Relaxed structures from a DFT study of the Si-terminated fluorite CoSi2(111) / 8.2 F atoms per nm² / Si-terminated fluorite CoSi2(111) junction

They can include metastable forms and reference structures, such as a clean host or a free molecule. Learned potentials proposed many of the starting structures, and made any amorphous part.

The stack (Co42F5Si84), relaxed in r2SCAN under constraints:
131
Lattice="6.5102 0 0 -3.2551 9.3966 0 0 0 40" pbc="T T F"
Si 2.17 0 6.5
Si 5.425 1.879 6.5
Si 2.17 3.759 6.5
Si -1.085 5.638 6.5
Si 2.17 7.517 6.5
Co 0 0 7.267
Co 3.255 1.879 7.267
Co 0 3.759 7.267
Co 3.255 5.638 7.267
Co 0 7.517 7.267
Si 4.34 0 8.034
Si 1.085 1.879 8.034
Si 4.34 3.759 8.034
Si 1.085 5.638 8.034
Si -2.17 7.517 8.034
Si 0 0 9.569
Si 3.255 1.879 9.569
Si 0 3.759 9.569
Si 3.255 5.638 9.569
Si 0 7.517 9.569
Co 4.34 0 10.336
Co 1.085 1.879 10.336
Co 4.34 3.759 10.336
Co 1.085 5.638 10.336
Co -2.17 7.517 10.336
Si 2.17 0 11.103
Si 5.425 1.879 11.103
Si 2.17 3.759 11.103
Si -1.085 5.638 11.103
Si 2.17 7.517 11.103
Si 4.333 0 12.629
Si 1.075 1.882 12.632
Si 4.337 3.742 12.625
Si 1.093 5.637 12.629
Si -2.18 7.536 12.617
Co 5.416 1.865 13.412
Co 2.185 3.753 13.403
Co -1.114 5.633 13.397
Co 2.141 0.022 13.473
Co 2.189 7.526 13.459
Si -0.007 7.514 13.988
Si -0.005 3.757 14.116
Si 6.494 0.008 14.228
Si 3.258 1.878 14.196
Si 3.248 5.643 14.185
Si 5.414 1.863 15.641
Si 2.219 3.754 15.616
Si -1.135 5.621 15.66
Si 2.216 7.553 15.746
Si 2.136 0.034 15.761
Co -0.011 7.497 16.18
Co 0.037 3.737 16.408
Co 3.292 1.909 16.645
Co 6.441 0.031 16.733
Co 3.276 5.64 16.661
Si 1.042 5.663 16.86
Si 1.102 1.915 17.075
Si 4.397 3.811 17.102
Si -2.094 7.524 17.141
Si 0.974 9.307 17.156
Co 2.086 3.806 18.041
Co 5.508 2.094 18.1
F -1.603 7.479 18.71
F 0.666 8.895 18.717
Si -0.042 0.2 19.004
Si 3.455 2.262 19.013
Si 3.016 5.588 18.984
Si 0.141 3.685 19.104
F -0.566 5.375 19.095
F 1.799 6.934 19.11
F 1.773 0.38 19.154
Si 5.454 1.909 20.542
Si 2.168 3.77 20.553
Si 2.063 7.484 20.837
Si -1.015 5.664 20.861
Si -1.065 9.377 20.883
Co 3.301 5.619 21.234
Co 3.292 1.924 21.253
Co 3.18 9.35 21.258
Co 0.055 3.709 21.378
Co -0.024 7.526 21.633
Si 1.1 1.843 22.13
Si 4.38 3.746 22.139
Si -2.225 7.512 22.138
Si 4.344 0.057 22.161
Si 1.132 5.593 22.169
Si 3.278 1.895 23.642
Si 3.283 5.612 23.638
Si 3.254 9.394 23.646
Si 0.03 3.74 23.696
Si 0.03 7.507 23.836
Co 4.355 0.023 24.444
Co 1.113 1.851 24.41
Co 4.367 3.754 24.426
Co 1.128 5.615 24.448
Co -2.172 7.508 24.418
Si 5.457 1.884 25.202
Si 2.197 3.728 25.201
Si -1.069 5.626 25.208
Si 2.19 7.521 25.212
Si -1.076 9.387 25.212
Si 1.104 1.873 26.74
Si 4.359 3.752 26.74
Si 1.104 5.632 26.74
Si -2.151 7.511 26.74
Si 1.104 9.39 26.74
Co 5.444 1.873 27.507
Co 2.189 3.752 27.507
Co -1.066 5.632 27.507
Co 2.189 7.511 27.507
Co -1.066 9.39 27.507
Si 3.274 1.873 28.275
Si 0.019 3.752 28.275
Si 3.274 5.632 28.275
Si 0.019 7.511 28.275
Si -3.236 9.39 28.275
Si 5.444 1.873 29.809
Si 2.189 3.752 29.809
Si -1.066 5.632 29.809
Si 2.189 7.511 29.809
Si -1.066 9.39 29.809
Co 3.274 1.873 30.576
Co 0.019 3.752 30.576
Co 3.274 5.632 30.576
Co 0.019 7.511 30.576
Co -3.236 9.39 30.576
Si 1.104 1.873 31.344
Si 4.359 3.752 31.344
Si 1.104 5.632 31.344
Si -2.151 7.511 31.344
Si 1.104 9.39 31.344

The stack (Co42F5Si84), relaxed in r2SCAN under constraints:
131
Lattice="6.5102 0 0 -3.2551 9.3966 0 0 0 40" pbc="T T F"
Si 2.17 0 6.5
Si 5.425 1.879 6.5
Si 2.17 3.759 6.5
Si -1.085 5.638 6.5
Si 2.17 7.517 6.5
Co 0 0 7.267
Co 3.255 1.879 7.267
Co 0 3.759 7.267
Co 3.255 5.638 7.267
Co 0 7.517 7.267
Si 4.34 0 8.034
Si 1.085 1.879 8.034
Si 4.34 3.759 8.034
Si 1.085 5.638 8.034
Si -2.17 7.517 8.034
Si 0 0 9.569
Si 3.255 1.879 9.569
Si 0 3.759 9.569
Si 3.255 5.638 9.569
Si 0 7.517 9.569
Co 4.34 0 10.336
Co 1.085 1.879 10.336
Co 4.34 3.759 10.336
Co 1.085 5.638 10.336
Co -2.17 7.517 10.336
Si 2.17 0 11.103
Si 5.425 1.879 11.103
Si 2.17 3.759 11.103
Si -1.085 5.638 11.103
Si 2.17 7.517 11.103
Si 4.348 0.01 12.626
Si 1.072 1.885 12.63
Si 4.331 3.749 12.624
Si 1.094 5.625 12.623
Si -2.179 7.529 12.619
Co 5.423 1.88 13.416
Co 2.173 3.747 13.414
Co -1.106 5.625 13.413
Co 2.153 0.028 13.45
Co 2.187 7.517 13.452
Si -0.008 7.516 13.952
Si 6.498 0.005 14.209
Si 3.265 1.886 14.2
Si 0 3.76 14.167
Si 3.247 5.632 14.191
Si 5.425 1.889 15.638
Si 2.205 3.747 15.634
Si 2.148 0.069 15.728
Si -1.116 5.587 15.676
Si 2.202 7.51 15.739
Co -0.029 7.532 16.105
Co 0.043 3.753 16.532
Co 3.315 1.913 16.642
Co 3.24 5.594 16.61
Co 6.476 0.014 16.651
Si 1.013 5.692 17.045
Si -2.127 7.51 17.011
Si 1.12 1.896 17.086
Si 1.019 9.317 17.108
Si 4.441 3.851 17.271
Co 5.493 1.933 18.031
Co 2.157 3.736 18.051
F 0.378 6.224 18.456
F -1.676 7.417 18.59
F 0.719 8.711 18.605
Si 0.005 0.164 18.957
Si 3.46 2.162 18.992
Si 0.064 3.635 18.986
Si 3.358 5.399 19.001
F 1.84 0.284 19.075
F 2.425 7.023 19.126
Si 5.45 1.84 20.487
Si 2.159 3.719 20.481
Si -1.093 5.582 20.684
Si 2.112 7.43 20.816
Si -1.069 9.313 20.821
Co 3.287 1.849 21.215
Co 0.022 3.697 21.222
Co 3.205 9.327 21.223
Co 3.268 5.519 21.323
Co -0.031 7.439 21.485
Si 1.088 1.829 22.051
Si 4.38 3.679 22.1
Si 1.099 5.539 22.104
Si -2.218 7.441 22.101
Si 1.081 9.372 22.094
Si 3.262 1.837 23.584
Si 0.003 3.693 23.594
Si 3.254 5.564 23.64
Si 3.247 9.35 23.593
Si -0.004 7.461 23.712
Co 1.091 1.825 24.339
Co 4.353 3.694 24.377
Co 1.086 5.564 24.385
Co -2.191 7.467 24.38
Co 1.083 9.361 24.38
Si 5.441 1.825 25.139
Si 2.178 3.687 25.141
Si 2.157 7.465 25.142
Si -1.093 9.35 25.138
Si -1.093 5.579 25.151
Si 1.082 1.826 26.679
Si 4.337 3.705 26.679
Si 1.082 5.584 26.679
Si -2.173 7.464 26.679
Si 1.082 9.343 26.679
Co 5.422 1.826 27.446
Co 2.167 3.705 27.446
Co -1.088 5.584 27.446
Co 2.167 7.464 27.446
Co -1.088 9.343 27.446
Si 3.252 1.826 28.213
Si -0.003 3.705 28.213
Si 3.252 5.584 28.213
Si -0.003 7.464 28.213
Si 3.252 9.343 28.213
Si 5.422 1.826 29.747
Si 2.167 3.705 29.747
Si -1.088 5.584 29.747
Si 2.167 7.464 29.747
Si -1.088 9.343 29.747
Co 3.252 1.826 30.515
Co -0.003 3.705 30.515
Co 3.252 5.584 30.515
Co -0.003 7.464 30.515
Co 3.252 9.343 30.515
Si 1.082 1.826 31.282
Si 4.337 3.705 31.282
Si 1.082 5.584 31.282
Si -2.173 7.464 31.282
Si 1.082 9.343 31.282

The stack (Co42F5Si84), relaxed in r2SCAN under constraints:
131
Lattice="6.5102 0 0 -3.2551 9.3966 0 0 0 40" pbc="T T F"
Si 2.17 0 6.5
Si 5.425 1.879 6.5
Si 2.17 3.759 6.5
Si -1.085 5.638 6.5
Si 2.17 7.517 6.5
Co 0 0 7.267
Co 3.255 1.879 7.267
Co 0 3.759 7.267
Co 3.255 5.638 7.267
Co 0 7.517 7.267
Si 4.34 0 8.034
Si 1.085 1.879 8.034
Si 4.34 3.759 8.034
Si 1.085 5.638 8.034
Si -2.17 7.517 8.034
Si 0 0 9.569
Si 3.255 1.879 9.569
Si 0 3.759 9.569
Si 3.255 5.638 9.569
Si 0 7.517 9.569
Co 4.34 0 10.336
Co 1.085 1.879 10.336
Co 4.34 3.759 10.336
Co 1.085 5.638 10.336
Co -2.17 7.517 10.336
Si 2.17 0 11.103
Si 5.425 1.879 11.103
Si 2.17 3.759 11.103
Si -1.085 5.638 11.103
Si 2.17 7.517 11.103
Si 4.354 0.011 12.625
Si 1.071 1.887 12.629
Si 4.325 3.753 12.627
Si 1.089 5.619 12.623
Si -2.178 7.519 12.621
Co 2.156 0.024 13.426
Co 5.423 1.89 13.414
Co 2.167 3.75 13.421
Co -1.106 5.618 13.435
Co 2.187 7.505 13.445
Si -0.006 7.519 13.94
Si 6.498 0.001 14.185
Si 3.261 1.885 14.192
Si 0.003 3.76 14.191
Si 3.245 5.625 14.207
Si 5.427 1.901 15.636
Si 2.191 3.75 15.643
Si 2.143 0.056 15.695
Si -1.124 5.565 15.709
Si 2.201 7.495 15.733
Co -0.027 7.508 16.087
Co 6.48 0.012 16.578
Co 3.309 1.913 16.61
Co 0.039 3.758 16.592
Co 3.222 5.579 16.645
Si -2.129 7.493 16.982
Si 1.006 9.33 17.039
Si 1.114 1.86 17.093
Si 1.033 5.716 17.121
Si 4.445 3.824 17.317
Co 5.483 1.856 18.037
Co 2.134 3.672 18.048
F -1.59 7.337 18.52
F 0.513 8.781 18.499
F 0.654 6.299 18.599
Si 6.404 0.096 19.01
Si 3.444 2.125 18.996
Si 0.012 3.633 18.989
Si 3.464 5.275 18.988
F 1.651 0.167 19.102
F 2.53 7.824 19.086
Si 5.438 1.844 20.513
Si 2.134 3.715 20.472
Si -1.095 5.591 20.675
Si 2.097 7.489 20.842
Si -1.11 9.337 20.869
Co 3.267 1.853 21.213
Co 0.006 3.714 21.235
Co 3.215 5.59 21.216
Co 6.442 0.014 21.383
Co -0.055 7.457 21.494
Si 1.086 1.877 22.094
Si 4.332 3.725 22.085
Si 1.073 5.559 22.111
Si -2.243 7.478 22.115
Si 1.052 9.386 22.135
Si 3.242 1.865 23.596
Si -0.018 3.718 23.604
Si 3.234 5.588 23.601
Si -0.025 7.48 23.725
Si 3.227 9.374 23.682
Co 1.08 1.863 24.379
Co 4.328 3.728 24.37
Co 1.074 5.583 24.391
Co -2.211 7.469 24.398
Co 1.049 9.385 24.413
Si 5.415 1.86 25.16
Si 2.165 3.723 25.16
Si -1.106 5.595 25.164
Si 2.134 7.482 25.159
Si -1.123 9.366 25.159
Si 1.061 1.847 26.696
Si 4.316 3.727 26.696
Si 1.061 5.606 26.696
Si -2.194 7.485 26.696
Si 1.061 9.365 26.696
Co 5.401 1.847 27.464
Co 2.146 3.727 27.464
Co -1.109 5.606 27.464
Co 2.146 7.485 27.464
Co -1.109 9.365 27.464
Si 3.231 1.847 28.231
Si -0.024 3.727 28.231
Si 3.231 5.606 28.231
Si -0.024 7.485 28.231
Si 3.231 9.365 28.231
Si 5.401 1.847 29.765
Si 2.146 3.727 29.765
Si -1.109 5.606 29.765
Si 2.146 7.485 29.765
Si -1.109 9.365 29.765
Co 3.231 1.847 30.533
Co -0.024 3.727 30.533
Co 3.231 5.606 30.533
Co -0.024 7.485 30.533
Co 3.231 9.365 30.533
Si 1.061 1.847 31.3
Si 4.316 3.727 31.3
Si 1.061 5.606 31.3
Si -2.194 7.485 31.3
Si 1.061 9.365 31.3

The stack (Co41F5Si82), relaxed in r2SCAN under constraints:
128
Lattice="6.5102 0 0 -3.2551 9.3966 0 0 0 40" pbc="T T F"
Si 2.17 0 6.5
Si 5.425 1.879 6.5
Si 2.17 3.759 6.5
Si -1.085 5.638 6.5
Si 2.17 7.517 6.5
Co 0 0 7.267
Co 3.255 1.879 7.267
Co 0 3.759 7.267
Co 3.255 5.638 7.267
Co 0 7.517 7.267
Si 4.34 0 8.034
Si 1.085 1.879 8.034
Si 4.34 3.759 8.034
Si 1.085 5.638 8.034
Si -2.17 7.517 8.034
Si 0 0 9.569
Si 3.255 1.879 9.569
Si 0 3.759 9.569
Si 3.255 5.638 9.569
Si 0 7.517 9.569
Co 4.34 0 10.336
Co 1.085 1.879 10.336
Co 4.34 3.759 10.336
Co 1.085 5.638 10.336
Co -2.17 7.517 10.336
Si 2.17 0 11.103
Si 5.425 1.879 11.103
Si 2.17 3.759 11.103
Si -1.085 5.638 11.103
Si 2.17 7.517 11.103
Si 1.089 1.894 12.634
Si 4.338 3.752 12.617
Si 1.083 5.648 12.621
Si -2.172 7.548 12.624
Si 1.092 9.389 12.639
Co 2.161 0.027 13.431
Co 5.412 1.872 13.42
Co 2.192 3.775 13.422
Co -1.108 5.644 13.396
Co 2.195 7.503 13.461
Si 0.001 3.743 14.067
Si -0.006 7.537 14.071
Si -0.005 0.025 14.201
Si 3.26 1.884 14.202
Si 3.251 5.636 14.202
Si 2.162 0.141 15.746
Si 5.42 1.874 15.72
Si 2.14 3.719 15.674
Si -1.124 5.708 15.655
Si 2.194 7.56 15.721
Co -0.012 3.858 16.304
Co -0.004 7.579 16.31
Co 6.495 0.034 16.576
Co 3.251 1.981 16.598
Si 1.027 5.709 16.983
Si -2.114 7.612 17.031
Si 1.017 2.038 17.34
Si 4.509 3.658 17.323
Si 1.023 9.345 17.326
F 3.639 4.892 17.886
F 1.56 5.86 18.483
F -2.374 7.219 18.574
Si 6.386 0.292 18.796
Si 3.107 1.58 18.801
F 5.082 3.288 18.834
F -0.747 5.597 19.212
Co 1.145 1.876 19.797
Co 1.131 9.35 19.761
Si -1.066 9.281 20.546
Si 5.449 1.919 20.585
Si 2.188 3.809 20.674
Si 2.172 7.411 20.685
Si -1.02 5.61 20.789
Co 3.297 1.824 21.191
Co -3.221 9.368 21.173
Co 3.286 5.605 21.445
Co 0.052 7.557 21.424
Co 0.073 3.662 21.459
Si 4.369 3.705 22.085
Si 1.093 5.616 22.144
Si -2.147 7.506 22.088
Si 4.417 0.022 22.171
Si 1.175 1.78 22.172
Si 3.291 1.854 23.606
Si -3.223 9.366 23.602
Si 0.021 3.733 23.7
Si 3.275 5.614 23.702
Si 0.021 7.495 23.682
Co 1.121 1.833 24.4
Co 4.352 3.718 24.395
Co 1.102 5.616 24.434
Co -2.155 7.508 24.398
Co 1.126 9.39 24.403
Si 5.464 1.856 25.187
Si 2.19 3.725 25.18
Si -1.081 5.614 25.177
Si 2.192 7.502 25.18
Si -1.043 9.371 25.186
Si 1.112 1.86 26.716
Si 4.367 3.74 26.716
Si 1.112 5.619 26.716
Si -2.143 7.498 26.716
Si 1.112 9.378 26.716
Co 5.452 1.86 27.483
Co 2.197 3.74 27.483
Co -1.058 5.619 27.483
Co 2.197 7.498 27.483
Co -1.058 9.378 27.483
Si 3.282 1.86 28.25
Si 0.027 3.74 28.25
Si 3.282 5.619 28.25
Si 0.027 7.498 28.25
Si -3.228 9.378 28.25
Si 5.452 1.86 29.784
Si 2.197 3.74 29.784
Si -1.058 5.619 29.784
Si 2.197 7.498 29.784
Si -1.058 9.378 29.784
Co 3.282 1.86 30.552
Co 0.027 3.74 30.552
Co 3.282 5.619 30.552
Co 0.027 7.498 30.552
Co -3.228 9.378 30.552
Si 1.112 1.86 31.319
Si 4.367 3.74 31.319
Si 1.112 5.619 31.319
Si -2.143 7.498 31.319
Si 1.112 9.378 31.319

The stack (Co41F5Si82), relaxed in r2SCAN under constraints:
128
Lattice="6.5102 0 0 -3.2551 9.3966 0 0 0 40" pbc="T T F"
Si 2.17 0 6.5
Si 5.425 1.879 6.5
Si 2.17 3.759 6.5
Si -1.085 5.638 6.5
Si 2.17 7.517 6.5
Co 0 0 7.267
Co 3.255 1.879 7.267
Co 0 3.759 7.267
Co 3.255 5.638 7.267
Co 0 7.517 7.267
Si 4.34 0 8.034
Si 1.085 1.879 8.034
Si 4.34 3.759 8.034
Si 1.085 5.638 8.034
Si -2.17 7.517 8.034
Si 0 0 9.569
Si 3.255 1.879 9.569
Si 0 3.759 9.569
Si 3.255 5.638 9.569
Si 0 7.517 9.569
Co 4.34 0 10.336
Co 1.085 1.879 10.336
Co 4.34 3.759 10.336
Co 1.085 5.638 10.336
Co -2.17 7.517 10.336
Si 2.17 0 11.103
Si 5.425 1.879 11.103
Si 2.17 3.759 11.103
Si -1.085 5.638 11.103
Si 2.17 7.517 11.103
Si 4.347 0.015 12.636
Si 1.072 1.886 12.632
Si 4.329 3.766 12.631
Si 1.082 5.63 12.632
Si -2.158 7.522 12.645
Co 2.183 0.023 13.416
Co 5.411 1.908 13.435
Co 2.159 3.747 13.416
Co -1.083 5.631 13.416
Co 2.166 7.513 13.388
Si 6.506 0.006 14.087
Si 3.256 5.635 14.149
Si -0.005 7.526 14.135
Si 3.261 1.88 14.209
Si -0.006 3.768 14.209
Si 2.156 3.689 15.64
Si 2.216 0.026 15.709
Si 5.415 1.933 15.723
Si -1.072 5.604 15.697
Si 2.153 7.505 15.659
Co 0.018 0.017 16.324
Co 3.244 5.587 16.434
Co -0.022 7.528 16.39
Co 3.265 1.883 16.633
Co 0.017 3.797 16.626
Si -2.232 7.524 16.898
Si 4.402 0.01 17.079
Si 1.03 1.788 17.227
Si 4.386 3.817 17.246
Si 1.166 5.644 17.201
Co 2.151 3.73 18.021
F 0.532 6.664 18.32
F 1.235 9.091 18.668
Si 3.43 2.123 18.9
Si 0.01 3.396 18.908
F -1.354 8.865 19.141
F -1.574 5.94 19.219
F 2.68 7.29 19.328
Si 2.248 3.905 20.396
Si 5.53 1.784 20.491
Si -1.098 5.699 20.749
Si -1.096 9.263 20.694
Si 2.254 7.484 20.865
Co 3.304 1.827 21.069
Co 0.013 3.771 21.132
Co 0.056 0.068 21.656
Co 3.282 5.569 21.699
Co 0.066 7.485 21.685
Si 4.36 0.011 21.935
Si 1.194 1.952 21.862
Si 4.362 3.615 22.007
Si 1.073 5.504 22.101
Si -2.144 7.501 22.105
Si 3.111 1.526 23.508
Si -0.151 3.393 23.528
Si 3.04 5.133 23.815
Si -0.22 7.023 23.81
Si 3.032 8.923 23.772
Co 0.903 1.435 24.13
Co 0.831 8.965 24.236
Co 4.211 3.291 24.341
Co 0.891 5.169 24.419
Co -2.407 7.038 24.355
Si 5.249 1.427 25.119
Si 1.994 3.255 25.121
Si -1.298 8.981 25.138
Si -1.274 5.174 25.157
Si 1.947 7.094 25.164
Si 0.888 1.436 26.655
Si 4.144 3.316 26.655
Si 0.888 5.195 26.655
Si -2.367 7.074 26.655
Si 0.888 8.954 26.655
Co 5.229 1.436 27.422
Co 1.973 3.316 27.422
Co -1.282 5.195 27.422
Co 1.973 7.074 27.422
Co -1.282 8.954 27.422
Si 3.059 1.436 28.19
Si -0.197 3.316 28.19
Si 3.059 5.195 28.19
Si -0.197 7.074 28.19
Si 3.059 8.954 28.19
Si 5.229 1.436 29.724
Si 1.973 3.316 29.724
Si -1.282 5.195 29.724
Si 1.973 7.074 29.724
Si -1.282 8.954 29.724
Co 3.059 1.436 30.491
Co -0.197 3.316 30.491
Co 3.059 5.195 30.491
Co -0.197 7.074 30.491
Co 3.059 8.954 30.491
Si 0.888 1.436 31.259
Si 4.144 3.316 31.259
Si 0.888 5.195 31.259
Si -2.367 7.074 31.259
Si 0.888 8.954 31.259

The stack (Co41F5Si82), relaxed in r2SCAN under constraints:
128
Lattice="6.5102 0 0 -3.2551 9.3966 0 0 0 40" pbc="T T F"
Si 2.17 0 6.5
Si 5.425 1.879 6.5
Si 2.17 3.759 6.5
Si -1.085 5.638 6.5
Si 2.17 7.517 6.5
Co 0 0 7.267
Co 3.255 1.879 7.267
Co 0 3.759 7.267
Co 3.255 5.638 7.267
Co 0 7.517 7.267
Si 4.34 0 8.034
Si 1.085 1.879 8.034
Si 4.34 3.759 8.034
Si 1.085 5.638 8.034
Si -2.17 7.517 8.034
Si 0 0 9.569
Si 3.255 1.879 9.569
Si 0 3.759 9.569
Si 3.255 5.638 9.569
Si 0 7.517 9.569
Co 4.34 0 10.336
Co 1.085 1.879 10.336
Co 4.34 3.759 10.336
Co 1.085 5.638 10.336
Co -2.17 7.517 10.336
Si 2.17 0 11.103
Si 5.425 1.879 11.103
Si 2.17 3.759 11.103
Si -1.085 5.638 11.103
Si 2.17 7.517 11.103
Si 1.082 1.896 12.634
Si 4.309 3.764 12.627
Si 1.065 5.632 12.635
Si -2.153 7.511 12.637
Si 1.102 9.39 12.636
Co 2.184 0.016 13.394
Co 5.414 1.904 13.393
Co -1.108 5.611 13.435
Co 2.186 7.489 13.403
Co 2.152 3.773 13.452
Si 0.004 0.001 14.089
Si 0 7.515 14.108
Si 3.251 1.889 14.176
Si -0.016 3.759 14.205
Si 3.252 5.639 14.218
Si 5.401 1.92 15.624
Si 2.177 0.022 15.669
Si 2.16 3.779 15.67
Si -1.109 5.619 15.707
Si 2.193 7.511 15.677
Co 6.493 0.045 16.336
Co -0.009 7.502 16.369
Co 3.289 1.928 16.564
Co -0.03 3.753 16.667
Co 3.261 5.668 16.718
Si 1.076 9.326 17.012
Si 1.073 1.794 17.145
Si 1.024 5.723 17.15
Si -2.132 7.594 17.07
Si 4.363 3.785 17.25
Co 2.131 3.68 18.042
Co 5.451 1.615 18.153
F -2.294 8.211 18.813
Si 3.318 1.95 18.993
Si 0 3.536 18.953
Si 3.067 5.546 18.957
F 1.852 8.043 19.233
F 2.491 0.57 19.278
Si 2.935 9.232 19.423
F -0.507 6.633 19.486
Si 2.096 3.779 20.397
Si 5.376 1.926 20.53
Si -1.127 5.819 20.732
Co -0.12 3.89 21.141
F 0.311 8.579 21.121
Co 3.2 5.642 21.152
Co 3.243 2.042 21.326
Co 0.04 0.224 21.572
Si 1.07 2.106 21.979
Si 4.257 3.823 22.034
Si 4.373 0.163 22.118
Si 1.039 5.618 22.073
Si -2.459 7.53 22.091
Si -0.164 3.658 23.532
Si 3.068 1.705 23.604
Si 3.102 5.506 23.552
Si -0.214 7.302 23.622
Si 3.023 9.162 23.754
Co 0.853 1.701 24.222
Co 4.167 3.596 24.306
Co 0.942 5.467 24.338
Co 0.841 9.177 24.32
Co -2.348 7.332 24.369
Si 5.21 1.713 25.12
Si 1.98 3.574 25.108
Si -1.24 5.466 25.125
Si -1.296 9.253 25.144
Si 1.983 7.335 25.153
Si 0.895 1.71 26.648
Si 4.15 3.589 26.648
Si 0.895 5.469 26.648
Si -2.36 7.348 26.648
Si 0.895 9.227 26.648
Co 5.235 1.71 27.416
Co 1.98 3.589 27.416
Co -1.275 5.469 27.416
Co 1.98 7.348 27.416
Co -1.275 9.227 27.416
Si 3.065 1.71 28.183
Si -0.19 3.589 28.183
Si 3.065 5.469 28.183
Si -0.19 7.348 28.183
Si 3.065 9.227 28.183
Si 5.235 1.71 29.717
Si 1.98 3.589 29.717
Si -1.275 5.469 29.717
Si 1.98 7.348 29.717
Si -1.275 9.227 29.717
Co 3.065 1.71 30.484
Co -0.19 3.589 30.484
Co 3.065 5.469 30.484
Co -0.19 7.348 30.484
Co 3.065 9.227 30.484
Si 0.895 1.71 31.252
Si 4.15 3.589 31.252
Si 0.895 5.469 31.252
Si -2.36 7.348 31.252
Si 0.895 9.227 31.252

The stack (Co42F5Si84), relaxed in r2SCAN under constraints:
131
Lattice="6.5102 0 0 -3.2551 9.3966 0 0 0 40" pbc="T T F"
Si 2.17 0 6.5
Si 5.425 1.879 6.5
Si 2.17 3.759 6.5
Si -1.085 5.638 6.5
Si 2.17 7.517 6.5
Co 0 0 7.267
Co 3.255 1.879 7.267
Co 0 3.759 7.267
Co 3.255 5.638 7.267
Co 0 7.517 7.267
Si 4.34 0 8.034
Si 1.085 1.879 8.034
Si 4.34 3.759 8.034
Si 1.085 5.638 8.034
Si -2.17 7.517 8.034
Si 0 0 9.569
Si 3.255 1.879 9.569
Si 0 3.759 9.569
Si 3.255 5.638 9.569
Si 0 7.517 9.569
Co 4.34 0 10.336
Co 1.085 1.879 10.336
Co 4.34 3.759 10.336
Co 1.085 5.638 10.336
Co -2.17 7.517 10.336
Si 2.17 0 11.103
Si 5.425 1.879 11.103
Si 2.17 3.759 11.103
Si -1.085 5.638 11.103
Si 2.17 7.517 11.103
Si 4.341 0.01 12.638
Si 1.069 1.883 12.637
Si 4.33 3.76 12.635
Si 1.091 5.63 12.639
Si -2.151 7.525 12.649
Co 2.18 0.025 13.417
Co 5.408 1.894 13.418
Co 2.162 3.742 13.419
Co -1.073 5.627 13.405
Co 2.174 7.522 13.384
Si 0.003 0.004 14.137
Si 3.261 5.641 14.121
Si 0.003 7.522 14.134
Si 3.248 1.884 14.225
Si -0.007 3.759 14.204
Si 2.185 0.037 15.71
Si 5.379 1.906 15.658
Si 2.134 3.725 15.664
Si -1.074 5.608 15.692
Si 2.156 7.514 15.667
Co 6.478 0.03 16.401
Co 3.233 5.599 16.378
Co -0.003 7.523 16.419
Co 3.245 1.898 16.647
Co -0.008 3.735 16.568
Si -2.173 7.519 16.894
Si 1.085 1.862 17.145
Si 1.062 5.69 17.141
Si 4.351 3.806 17.196
Si 1.081 9.333 17.193
Co 5.429 1.821 18.074
Co 2.19 3.888 18.099
F -1.776 5.678 19.093
F 2.759 7.055 19.071
F -1.961 9.127 19.092
Si 3.549 2.448 19.338
Si 0.347 3.166 19.392
Si 3.144 5.496 19.482
Si -0.003 0.595 19.604
F 0.533 8.734 19.749
F 0.5 6.222 19.813
Si 0.937 9.348 21.205
Si 1.057 1.889 21.291
Si 4.299 3.799 21.262
Si 0.921 5.689 21.288
Si -2.307 7.527 21.504
Co 3.221 1.896 21.745
Co 6.358 0.019 21.822
Co -0.066 3.764 21.811
Co 3.116 5.624 21.808
Co -0.175 7.536 22.151
Si 2.076 0.08 22.669
Si 5.343 1.907 22.676
Si 2.096 3.752 22.668
Si -1.192 5.591 22.687
Si 2.023 7.531 22.677
Si 6.404 0.015 24.189
Si 3.182 1.9 24.157
Si -0.083 3.771 24.177
Si 3.148 5.654 24.191
Si -0.099 7.533 24.344
Co 2.071 0.045 24.942
Co 5.339 1.901 24.947
Co 2.085 3.762 24.938
Co -1.189 5.634 24.958
Co 2.082 7.533 24.963
Si 4.253 0.031 25.735
Si 0.987 1.906 25.727
Si 4.241 3.762 25.732
Si 0.999 5.635 25.734
Si -2.263 7.539 25.728
Si 2.078 0.012 27.262
Si 5.333 1.891 27.262
Si 2.078 3.771 27.262
Si -1.177 5.65 27.262
Si 2.078 7.529 27.262
Co 4.248 0.012 28.03
Co 0.993 1.891 28.03
Co 4.248 3.771 28.03
Co 0.993 5.65 28.03
Co -2.262 7.529 28.03
Si 6.418 0.012 28.797
Si 3.163 1.891 28.797
Si -0.092 3.771 28.797
Si 3.163 5.65 28.797
Si -0.092 7.529 28.797
Si 4.248 0.012 30.331
Si 0.993 1.891 30.331
Si 4.248 3.771 30.331
Si 0.993 5.65 30.331
Si -2.262 7.529 30.331
Co 6.418 0.012 31.098
Co 3.163 1.891 31.098
Co -0.092 3.771 31.098
Co 3.163 5.65 31.098
Co -0.092 7.529 31.098
Si 2.078 0.012 31.866
Si 5.333 1.891 31.866
Si 2.078 3.771 31.866
Si -1.177 5.65 31.866
Si 2.078 7.529 31.866
